Relaxed structures: amorphous Al0.7Ca0.3O1.35 on GaN

The learned potential PET-MAD made the insulator by melting and quenching. DFT then relaxed each cell, the stacks only partly.

A periodic stack with two interfaces, and hydrogen caps where the channel is cut (Al38Ca16Ga120H18N120O82), relaxed in r2SCAN:
394
Lattice="9.5674 5.5237 0 -9.5674 5.5237 0 0 0 47.0405" pbc="T T T"
Ga -6.363 5.526 0.025
Ga -3.188 5.515 0.013
Ga 4.772 2.766 0.073
Ga -1.625 8.304 0.057
Ga 1.577 2.756 0.202
Ga -0.024 5.531 0.15
N -4.798 4.591 0.628
N -1.61 4.579 0.639
N 4.769 4.623 0.601
N 7.976 4.648 0.597
N 3.145 7.336 0.564
N 6.331 7.36 0.636
N 1.616 10.092 0.594
N -0.05 1.847 0.668
N 1.592 4.62 0.672
N -6.389 7.344 0.704
N -3.194 7.361 0.684
N -0.016 7.375 0.677
Ga 3.182 7.36 2.541
Ga -0.021 1.839 2.608
Ga -4.786 4.596 2.584
Ga -1.602 4.593 2.599
Ga 1.604 4.615 2.619
Ga 4.782 4.616 2.568
Ga 7.969 4.617 2.571
Ga -6.372 7.357 2.635
Ga -3.187 7.362 2.611
Ga 0.004 7.375 2.612
Ga 6.369 7.363 2.571
Ga 1.599 10.116 2.571
N 0 0 3.237
N -4.784 2.762 3.237
N -1.595 2.762 3.237
N 1.595 2.762 3.237
N 4.784 2.762 3.237
N -6.378 5.524 3.237
N -3.189 5.524 3.237
N 0 5.524 3.237
N 3.189 5.524 3.237
N 6.378 5.524 3.237
N -1.595 8.286 3.237
N 1.595 8.286 3.237
Ga 0 0 5.194
Ga -4.784 2.762 5.194
Ga -1.595 2.762 5.194
Ga 1.595 2.762 5.194
Ga 4.784 2.762 5.194
Ga -6.378 5.524 5.194
Ga -3.189 5.524 5.194
Ga 0 5.524 5.194
Ga 3.189 5.524 5.194
Ga 6.378 5.524 5.194
Ga -1.595 8.286 5.194
Ga 1.595 8.286 5.194
N -3.189 1.841 5.835
N 0 1.841 5.835
N 3.189 1.841 5.835
N -7.973 4.603 5.835
N -4.784 4.603 5.835
N -1.595 4.603 5.835
N 1.595 4.603 5.835
N 4.784 4.603 5.835
N 7.973 4.603 5.835
N -3.189 7.365 5.835
N 0 7.365 5.835
N 3.189 7.365 5.835
Ga -3.189 1.841 7.792
Ga 0 1.841 7.792
Ga 3.189 1.841 7.792
Ga -7.973 4.603 7.792
Ga -4.784 4.603 7.792
Ga -1.595 4.603 7.792
Ga 1.595 4.603 7.792
Ga 4.784 4.603 7.792
Ga 7.973 4.603 7.792
Ga -3.189 7.365 7.792
Ga 0 7.365 7.792
Ga 3.189 7.365 7.792
N 0 0 8.432
N -4.784 2.762 8.432
N -1.595 2.762 8.432
N 1.595 2.762 8.432
N 4.784 2.762 8.432
N -6.378 5.524 8.432
N -3.189 5.524 8.432
N 0 5.524 8.432
N 3.189 5.524 8.432
N 6.378 5.524 8.432
N -1.595 8.286 8.432
N 1.595 8.286 8.432
Ga 0 0 10.389
Ga -4.784 2.762 10.389
Ga -1.595 2.762 10.389
Ga 1.595 2.762 10.389
Ga 4.784 2.762 10.389
Ga -6.378 5.524 10.389
Ga -3.189 5.524 10.389
Ga 0 5.524 10.389
Ga 3.189 5.524 10.389
Ga 6.378 5.524 10.389
Ga -1.595 8.286 10.389
Ga 1.595 8.286 10.389
N -3.189 1.841 11.029
N 0 1.841 11.029
N 3.189 1.841 11.029
N -7.973 4.603 11.029
N -4.784 4.603 11.029
N -1.595 4.603 11.029
N 1.595 4.603 11.029
N 4.784 4.603 11.029
N 7.973 4.603 11.029
N -3.189 7.365 11.029
N 0 7.365 11.029
N 3.189 7.365 11.029
H -3.189 1.841 12.049
H 0 1.841 12.049
H 3.189 1.841 12.049
H -7.973 4.603 12.049
H -1.595 4.603 12.049
H 4.784 4.603 12.049
H -3.189 7.365 12.049
H 0 7.365 12.049
H 3.189 7.365 12.049
H -3.189 1.841 16.009
H 0 1.841 16.009
H 3.189 1.841 16.009
H -7.973 4.603 16.009
H -1.595 4.603 16.009
H 4.784 4.603 16.009
H -3.189 7.365 16.009
H 0 7.365 16.009
H 3.189 7.365 16.009
N -3.189 1.841 17.029
N 0 1.841 17.029
N 3.189 1.841 17.029
N -7.973 4.603 17.029
N -4.784 4.603 17.029
N -1.595 4.603 17.029
N 1.595 4.603 17.029
N 4.784 4.603 17.029
N 7.973 4.603 17.029
N -3.189 7.365 17.029
N 0 7.365 17.029
N 3.189 7.365 17.029
Ga 0 0 17.669
Ga -4.784 2.762 17.669
Ga -1.595 2.762 17.669
Ga 1.595 2.762 17.669
Ga 4.784 2.762 17.669
Ga -6.378 5.524 17.669
Ga -3.189 5.524 17.669
Ga 0 5.524 17.669
Ga 3.189 5.524 17.669
Ga 6.378 5.524 17.669
Ga -1.595 8.286 17.669
Ga 1.595 8.286 17.669
N 0 0 19.626
N -4.784 2.762 19.626
N -1.595 2.762 19.626
N 1.595 2.762 19.626
N 4.784 2.762 19.626
N -6.378 5.524 19.626
N -3.189 5.524 19.626
N 0 5.524 19.626
N 3.189 5.524 19.626
N 6.378 5.524 19.626
N -1.595 8.286 19.626
N 1.595 8.286 19.626
Ga -3.189 1.841 20.266
Ga 0 1.841 20.266
Ga 3.189 1.841 20.266
Ga -7.973 4.603 20.266
Ga -4.784 4.603 20.266
Ga -1.595 4.603 20.266
Ga 1.595 4.603 20.266
Ga 4.784 4.603 20.266
Ga 7.973 4.603 20.266
Ga -3.189 7.365 20.266
Ga 0 7.365 20.266
Ga 3.189 7.365 20.266
N -3.189 1.841 22.223
N 0 1.841 22.223
N 3.189 1.841 22.223
N -7.973 4.603 22.223
N -4.784 4.603 22.223
N -1.595 4.603 22.223
N 1.595 4.603 22.223
N 4.784 4.603 22.223
N 7.973 4.603 22.223
N -3.189 7.365 22.223
N 0 7.365 22.223
N 3.189 7.365 22.223
Ga 0 0 22.863
Ga -4.784 2.762 22.863
Ga -1.595 2.762 22.863
Ga 1.595 2.762 22.863
Ga 4.784 2.762 22.863
Ga -6.378 5.524 22.863
Ga -3.189 5.524 22.863
Ga 0 5.524 22.863
Ga 3.189 5.524 22.863
Ga 6.378 5.524 22.863
Ga -1.595 8.286 22.863
Ga 1.595 8.286 22.863
N 0 0 24.82
N -4.784 2.762 24.82
N -1.595 2.762 24.82
N 1.595 2.762 24.82
N 4.784 2.762 24.82
N -6.378 5.524 24.82
N -3.189 5.524 24.82
N 0 5.524 24.82
N 3.189 5.524 24.82
N 6.378 5.524 24.82
N -1.595 8.286 24.82
N 1.595 8.286 24.82
Ga 0.002 1.847 25.449
Ga -4.785 4.591 25.423
Ga -3.189 7.373 25.422
Ga 1.595 10.12 25.439
Ga 3.191 1.851 25.457
Ga -1.581 4.599 25.484
Ga 1.597 4.609 25.463
Ga 4.789 4.619 25.516
Ga 7.97 4.609 25.507
Ga 0.009 7.363 25.479
Ga 3.188 7.36 25.509
Ga 6.375 7.361 25.494
N -4.774 4.577 27.333
N -3.161 7.383 27.33
N 0.015 1.865 27.369
N 3.206 1.869 27.412
N -7.948 4.599 27.359
N 1.595 4.614 27.389
N 0.032 7.358 27.441
N 6.382 7.36 27.446
N -1.564 4.606 27.477
N 4.818 4.645 27.489
N 3.184 7.345 27.48
N -1.56 10.134 27.529
Ga -6.346 5.535 27.918
Ga -3.201 5.541 27.906
Ga 0.079 0.048 28.008
Ga 1.606 2.786 28.025
Ga -1.58 8.245 28.019
Ga -4.746 8.291 28.047
Ga -1.587 2.74 28.076
Ga 0.049 5.524 28.099
Ga 1.613 8.306 28.106
Ga 4.783 8.274 28.098
Ga 3.165 5.495 28.151
Ga 6.414 5.563 28.216
O -3.596 5.709 29.69
O 1.379 2.963 29.846
O -6.3 5.335 29.77
O -9.02 5.821 29.814
O -4.469 8.277 29.824
O -1.454 2.405 29.872
O -4.755 2.963 29.915
O -1.655 7.871 29.885
O 1.475 8.617 29.927
O 2.938 5.244 29.956
O 0.255 5.631 30.016
O 6.544 5.661 30.114
Al -4.806 4.63 30.395
Al -7.783 4.75 30.499
Al -3.271 7.242 30.648
Al 0.097 1.996 30.697
Al 1.479 4.519 30.874
Al -0.674 6.782 30.957
Ca 4.731 4.58 31.117
Al -2.425 1.5 31.204
Ca -1.438 9.747 31.367
O -2.052 6.033 31.645
O -0.801 0.888 31.808
O 0.379 3.31 32.008
Ca 2.134 7.678 31.987
O -2.777 3.009 32.095
O -4.528 5.019 32.064
O -3.3 8.31 32.095
O -7.553 4.609 32.21
O -0.09 7.862 32.195
Al -2.836 4.735 32.414
O 1.98 5.412 32.407
O 3.779 3.534 32.821
O 6.321 6.225 32.883
Al -4.424 8.157 33.431
Ca -9.04 5.746 33.619
Al 0.017 3.128 33.747
Al 2.482 4.292 33.701
Al -2.877 2.452 33.796
O -1.216 9.862 33.768
Ca -5.717 4.61 33.86
Al -0.402 8.252 33.93
O -2.444 4.486 34.11
Al 6.856 5.157 34.174
O -1.218 2.022 34.332
O 1.691 2.565 34.282
O -5.149 6.827 34.309
O 1.222 8.625 34.504
O 5.824 3.767 34.619
O 0.267 4.613 34.648
O -4.439 2.746 34.696
O -1.312 7.121 34.808
Al -1.248 5.443 34.991
Al -6.642 7.118 35.149
O 3.198 4.754 35.28
O -7.342 5.517 35.279
O 6.058 5.995 35.683
Al 4.855 4.638 35.776
Al 1.487 9.527 35.966
Al 5.192 7.49 36.252
Ca 1.374 4.232 36.73
O 3.095 2.132 36.798
O -1.365 5.199 36.81
O 0.141 10.224 36.801
O 0.979 6.542 37.213
O 2.656 9.007 37.177
O -3.413 2.976 37.38
O 5.195 4.102 37.434
O 4.031 6.733 37.494
Al -2.382 4.312 37.863
Ca -8.019 6.126 37.852
Al -0.625 6.518 37.868
Al 2.317 7.429 37.885
Ca -1.668 10.025 37.916
Al 3.961 2.947 38.014
O 0.595 2.546 38.074
O -1.874 7.769 38.145
O 3.038 4.319 38.64
Al 4.652 5.456 38.645
O 6.405 6.034 38.825
Al -3.115 2.213 38.98
O -3.222 5.39 38.981
Al -3.184 7.175 39.149
O -1.695 3.305 39.251
O -4.852 7.601 39.297
O -0.593 5.79 39.483
Al 0.058 2.929 39.641
O 1.968 7.693 39.583
Ca -6.17 3.782 39.837
O -7.456 5.623 40.054
O -0.78 10.256 40.074
O -4.188 2.661 40.212
Al 2.916 4.382 40.447
Al -1.997 5.297 40.396
O 4.407 5.35 40.419
O 1.177 3.964 40.546
Ca 0.013 8.05 40.723
O -2.488 7.075 40.792
O 0.095 1.762 41.046
Al -8.99 5.495 40.972
Ca 6.623 5.596 41.131
Ca -5.797 6.622 41.432
Al -3.911 3.309 41.815
O -2.496 4.396 41.778
O 3.167 3.367 41.881
Al 1.336 2.872 42.05
O -5.404 4.215 42.048
O 0.69 9.811 42.319
Al -2.617 7.651 42.476
O -2.802 9.398 42.583
O 6.147 7.42 42.785
O 1.91 1.363 42.908
O -4.154 6.968 42.996
O -0.984 7.059 43.018
O 0.624 3.991 43.211
Ca 4.701 4.154 43.718
Ca 2.671 9.328 43.671
Ca -1.583 4.542 43.825
Ca -1.096 10.143 43.943
Al 6.169 7.381 44.544
Al 1.723 1.202 44.599
Al -4.592 6.538 44.619
Al -0.19 7.27 44.596
Al 1.411 4.426 44.675
O 2.952 5.157 45.075
O 6.34 5.673 45.088
O -6.283 5.816 45.104
O 1.317 8.084 45.066
O 4.704 8.172 45.139
O -1.955 2.718 45.167
O -3.287 5.56 45.226
O -9.136 5.716 45.22
O 0.078 5.573 45.271
O -4.782 8.13 45.309
O -1.411 8.314 45.291
O 1.565 2.784 45.389
Ga 3.176 5.504 46.908
Ga 1.554 8.245 46.934
Ga 0.038 0.025 47.029
Ga -1.65 2.738 46.988
Ga 6.36 5.538 46.962
Ga 4.738 8.28 46.968

A periodic stack with two interfaces, and hydrogen caps where the channel is cut (Al38Ca16Ga120H18N120O82), relaxed in r2SCAN:
394
Lattice="9.5674 5.5237 0 -9.5674 5.5237 0 0 0 48.2897" pbc="T T T"
Ga 1.62 2.744 0.125
Ga 0.059 5.51 0.118
Ga -1.544 8.243 0.053
Ga -4.74 8.283 0.132
Ga 3.225 5.477 0.181
N -1.595 4.589 0.547
N -3.147 1.876 0.585
N -4.795 4.617 0.572
N -6.334 7.314 0.615
N 3.224 7.366 0.586
N -1.56 10.118 0.562
N 1.632 10.091 0.62
N 0.013 1.831 0.687
N 4.852 4.595 0.741
N -3.146 7.337 0.681
N 0.034 7.358 0.705
N 1.621 4.58 0.769
Ga -0.009 1.84 2.6
Ga -3.182 1.852 2.553
Ga -7.965 4.6 2.566
Ga -4.793 4.608 2.551
Ga -1.601 4.592 2.555
Ga 4.799 4.605 2.646
Ga 7.979 4.606 2.56
Ga -6.374 7.347 2.589
Ga -3.179 7.357 2.617
Ga 0.009 7.37 2.621
Ga 3.192 7.378 2.57
Ga 1.596 4.599 2.664
N 0 0 3.237
N -4.784 2.762 3.237
N -1.595 2.762 3.237
N 1.595 2.762 3.237
N 4.784 2.762 3.237
N -6.378 5.524 3.237
N -3.189 5.524 3.237
N 0 5.524 3.237
N 3.189 5.524 3.237
N 6.378 5.524 3.237
N -1.595 8.286 3.237
N 1.595 8.286 3.237
Ga 0 0 5.194
Ga -4.784 2.762 5.194
Ga -1.595 2.762 5.194
Ga 1.595 2.762 5.194
Ga 4.784 2.762 5.194
Ga -6.378 5.524 5.194
Ga -3.189 5.524 5.194
Ga 0 5.524 5.194
Ga 3.189 5.524 5.194
Ga 6.378 5.524 5.194
Ga -1.595 8.286 5.194
Ga 1.595 8.286 5.194
N -3.189 1.841 5.834
N 0 1.841 5.834
N 3.189 1.841 5.834
N -7.973 4.603 5.834
N -4.784 4.603 5.834
N -1.595 4.603 5.834
N 1.595 4.603 5.834
N 4.784 4.603 5.834
N 7.973 4.603 5.834
N -3.189 7.365 5.834
N 0 7.365 5.834
N 3.189 7.365 5.834
Ga -3.189 1.841 7.791
Ga 0 1.841 7.791
Ga 3.189 1.841 7.791
Ga -7.973 4.603 7.791
Ga -4.784 4.603 7.791
Ga -1.595 4.603 7.791
Ga 1.595 4.603 7.791
Ga 4.784 4.603 7.791
Ga 7.973 4.603 7.791
Ga -3.189 7.365 7.791
Ga 0 7.365 7.791
Ga 3.189 7.365 7.791
N 0 0 8.432
N -4.784 2.762 8.432
N -1.595 2.762 8.432
N 1.595 2.762 8.432
N 4.784 2.762 8.432
N -6.378 5.524 8.432
N -3.189 5.524 8.432
N 0 5.524 8.432
N 3.189 5.524 8.432
N 6.378 5.524 8.432
N -1.595 8.286 8.432
N 1.595 8.286 8.432
Ga 0 0 10.389
Ga -4.784 2.762 10.389
Ga -1.595 2.762 10.389
Ga 1.595 2.762 10.389
Ga 4.784 2.762 10.389
Ga -6.378 5.524 10.389
Ga -3.189 5.524 10.389
Ga 0 5.524 10.389
Ga 3.189 5.524 10.389
Ga 6.378 5.524 10.389
Ga -1.595 8.286 10.389
Ga 1.595 8.286 10.389
N -3.189 1.841 11.029
N 0 1.841 11.029
N 3.189 1.841 11.029
N -7.973 4.603 11.029
N -4.784 4.603 11.029
N -1.595 4.603 11.029
N 1.595 4.603 11.029
N 4.784 4.603 11.029
N 7.973 4.603 11.029
N -3.189 7.365 11.029
N 0 7.365 11.029
N 3.189 7.365 11.029
H -3.189 1.841 12.049
H 0 1.841 12.049
H 3.189 1.841 12.049
H -7.973 4.603 12.049
H -1.595 4.603 12.049
H 4.784 4.603 12.049
H -3.189 7.365 12.049
H 0 7.365 12.049
H 3.189 7.365 12.049
H -3.189 1.841 16.009
H 0 1.841 16.009
H 3.189 1.841 16.009
H -7.973 4.603 16.009
H -1.595 4.603 16.009
H 4.784 4.603 16.009
H -3.189 7.365 16.009
H 0 7.365 16.009
H 3.189 7.365 16.009
N -3.189 1.841 17.029
N 0 1.841 17.029
N 3.189 1.841 17.029
N -7.973 4.603 17.029
N -4.784 4.603 17.029
N -1.595 4.603 17.029
N 1.595 4.603 17.029
N 4.784 4.603 17.029
N 7.973 4.603 17.029
N -3.189 7.365 17.029
N 0 7.365 17.029
N 3.189 7.365 17.029
Ga 0 0 17.669
Ga -4.784 2.762 17.669
Ga -1.595 2.762 17.669
Ga 1.595 2.762 17.669
Ga 4.784 2.762 17.669
Ga -6.378 5.524 17.669
Ga -3.189 5.524 17.669
Ga 0 5.524 17.669
Ga 3.189 5.524 17.669
Ga 6.378 5.524 17.669
Ga -1.595 8.286 17.669
Ga 1.595 8.286 17.669
N 0 0 19.626
N -4.784 2.762 19.626
N -1.595 2.762 19.626
N 1.595 2.762 19.626
N 4.784 2.762 19.626
N -6.378 5.524 19.626
N -3.189 5.524 19.626
N 0 5.524 19.626
N 3.189 5.524 19.626
N 6.378 5.524 19.626
N -1.595 8.286 19.626
N 1.595 8.286 19.626
Ga -3.189 1.841 20.266
Ga 0 1.841 20.266
Ga 3.189 1.841 20.266
Ga -7.973 4.603 20.266
Ga -4.784 4.603 20.266
Ga -1.595 4.603 20.266
Ga 1.595 4.603 20.266
Ga 4.784 4.603 20.266
Ga 7.973 4.603 20.266
Ga -3.189 7.365 20.266
Ga 0 7.365 20.266
Ga 3.189 7.365 20.266
N -3.189 1.841 22.223
N 0 1.841 22.223
N 3.189 1.841 22.223
N -7.973 4.603 22.223
N -4.784 4.603 22.223
N -1.595 4.603 22.223
N 1.595 4.603 22.223
N 4.784 4.603 22.223
N 7.973 4.603 22.223
N -3.189 7.365 22.223
N 0 7.365 22.223
N 3.189 7.365 22.223
Ga 0 0 22.863
Ga -4.784 2.762 22.863
Ga -1.595 2.762 22.863
Ga 1.595 2.762 22.863
Ga 4.784 2.762 22.863
Ga -6.378 5.524 22.863
Ga -3.189 5.524 22.863
Ga 0 5.524 22.863
Ga 3.189 5.524 22.863
Ga 6.378 5.524 22.863
Ga -1.595 8.286 22.863
Ga 1.595 8.286 22.863
N 0 0 24.82
N -4.784 2.762 24.82
N -1.595 2.762 24.82
N 1.595 2.762 24.82
N 4.784 2.762 24.82
N -6.378 5.524 24.82
N -3.189 5.524 24.82
N 0 5.524 24.82
N 3.189 5.524 24.82
N 6.378 5.524 24.82
N -1.595 8.286 24.82
N 1.595 8.286 24.82
Ga -3.189 1.845 25.409
Ga -4.787 4.611 25.441
Ga 0 1.844 25.469
Ga 3.183 1.842 25.464
Ga -7.981 4.61 25.469
Ga -1.589 4.609 25.467
Ga 1.589 4.604 25.488
Ga 4.77 4.602 25.499
Ga -3.191 7.368 25.455
Ga -0.004 7.367 25.5
Ga 3.182 7.359 25.481
Ga -1.595 10.124 25.458
N -3.21 1.866 27.309
N 3.155 1.842 27.422
N -0.027 1.866 27.418
N -4.808 4.628 27.384
N -1.61 4.628 27.42
N 1.559 4.6 27.427
N 7.94 4.607 27.382
N -8.011 4.651 27.416
N -3.223 7.362 27.398
N 3.168 7.363 27.447
N 4.73 4.586 27.498
N -0.023 7.389 27.465
Ga -4.772 2.756 27.945
Ga -1.632 2.772 27.987
Ga -6.404 5.535 28.03
Ga -3.204 5.534 27.993
Ga 6.359 5.56 27.986
Ga -4.816 8.243 28.049
Ga 1.559 2.772 28.076
Ga -0.022 5.537 28.148
Ga 9.505 5.544 28.064
Ga -1.631 8.318 28.093
Ga 1.563 8.324 28.074
Ga 3.107 5.525 28.155
O -1.921 2.714 29.819
O -4.688 3.147 29.799
O 6.315 5.896 29.752
O 1.745 2.53 29.914
O 0.055 5.453 29.939
O 9.216 5.66 29.869
O -2.01 8.281 29.861
O 1.809 8.653 29.856
O -6.293 5.474 29.971
O -3.141 5.52 29.954
O 2.947 5.463 30.001
O -4.854 7.835 29.97
Al -6.233 3.707 30.412
Al -3.13 3.791 30.501
Al -3.182 7.238 30.529
Al 7.799 6.391 30.643
Al -6.467 7.148 30.78
Ca 4.892 4.769 31.015
Al 1.428 5.511 30.961
Al 0.724 2.392 31.483
Ca 0.802 10.158 31.482
O 1.842 1.107 31.948
O -0.868 1.828 31.962
O 7.074 5.259 32.026
O 1.303 4.025 32.101
O 3.259 8.883 32.133
O -3.362 3.593 32.203
O 1.399 6.775 32.241
O -3.154 7.692 32.281
O 3.83 2.803 32.394
O 3.654 5.621 32.821
O -0.515 8.847 32.835
Al -2.208 9.241 32.83
Al -4.853 3.883 33.056
Al 2.8 4.088 33.103
Al 3.022 7.279 33.211
Ca -2.735 1.615 33.333
Al -4.586 7.351 33.341
O -5.043 5.577 33.441
Al 0.332 7.475 33.431
O 4.55 7.968 34.068
O 6.628 3.902 34.384
O 1.77 7.806 34.531
O 2.357 3.953 34.75
O -0.47 6.614 34.772
O -4.501 7.348 35.085
Ca 0.131 4.257 35.248
Al -5.165 5.733 35.312
O 7.099 6.55 35.512
Al 6.254 4.95 35.725
O -3.944 4.565 35.839
Al 0.795 7.215 35.947
O -6.729 5.59 35.959
O 4.625 5.558 35.965
Ca -2.48 7.538 36.01
O 0.341 2.118 36.11
Al 3.113 4.693 36.119
Ca 4.884 7.851 36.331
Al -1.065 1.14 36.547
O 1.721 5.861 36.563
Al -8.041 6.343 36.752
O 0.036 10.785 36.832
O 7.037 4.068 37.027
O -1.18 4.522 37.036
O -0.21 7.996 37.215
Al -2.921 4.666 37.293
O 3.223 3.839 37.604
Al -0.907 9.601 37.732
O -3.02 6.284 37.991
O -1.581 1.579 38.143
O 1.901 1.463 38.329
O -3.811 3.546 38.322
Ca 0.086 3.037 38.423
Ca 2.492 5.706 38.694
Ca -0.917 6.2 38.741
Al 2.951 2.731 38.952
O 3.679 7.373 39.153
O -1.312 10.157 39.368
Al -4.418 2.586 39.634
Al 7.896 6.341 39.697
O 1.792 3.815 39.819
Ca -4.466 5.797 39.763
O -5.157 7.861 39.766
O -0.895 4.249 40.003
Ca 6.003 3.854 40.119
O 0.846 6.482 40.1
O 6.206 6.755 40.3
O -5.037 3.645 40.947
Al 0.797 4.857 40.864
O -0.77 1.602 41.004
Ca 2.584 7.689 41.167
Al -1.291 3.276 41.468
O -3.311 5.619 41.683
O 5 4.915 41.888
O -2.212 9.067 41.912
O 2.075 5.376 42.125
Al 5.873 6.628 42.135
O -0.282 4.502 42.305
O -2.814 2.864 42.382
Al -4.051 4.202 42.357
Ca -1.845 6.977 42.618
Ca 9.181 5.384 42.706
O 4.254 7.093 42.912
Al 3.612 5.386 43.104
Al 6.182 4.094 43.168
O 6.944 5.815 43.365
Al 0.811 5.224 43.541
O 1.462 9.618 43.921
O -4.717 4.3 43.981
O -0.123 6.675 44.102
O 0.708 1.138 44.238
O 4.664 4.452 44.242
O -3.066 8.087 44.176
O 2.351 5.747 44.503
O 0.684 3.846 44.627
Ca 2.925 8.089 44.689
Ca -3.021 1.862 45.063
Al -8.105 5.316 45.175
Al 0.319 2.293 45.519
Al -4.807 4.712 45.649
Al 0.05 7.153 45.776
Al -3.123 7.484 45.772
Al 4.831 4.536 45.948
Al 1.765 4.604 45.853
O -6.441 5.284 46.185
O -1.297 2.561 46.314
O -3.562 5.807 46.341
O -4.7 3.057 46.352
O 1.336 8.207 46.404
O 0.412 0.305 46.511
O 6.074 5.645 46.469
O -1.507 7.72 46.51
O 1.611 2.924 46.618
O 0.489 5.643 46.631
O -4.337 8.462 46.608
O 3.313 4.989 46.704
Ga -6.417 5.498 48.147
Ga -1.513 2.728 48.15
Ga -4.75 2.767 48.202
Ga 1.594 8.258 48.23
Ga -9.504 5.534 48.25
Ga -3.195 5.535 48.26
Ga 6.4 5.547 48.28
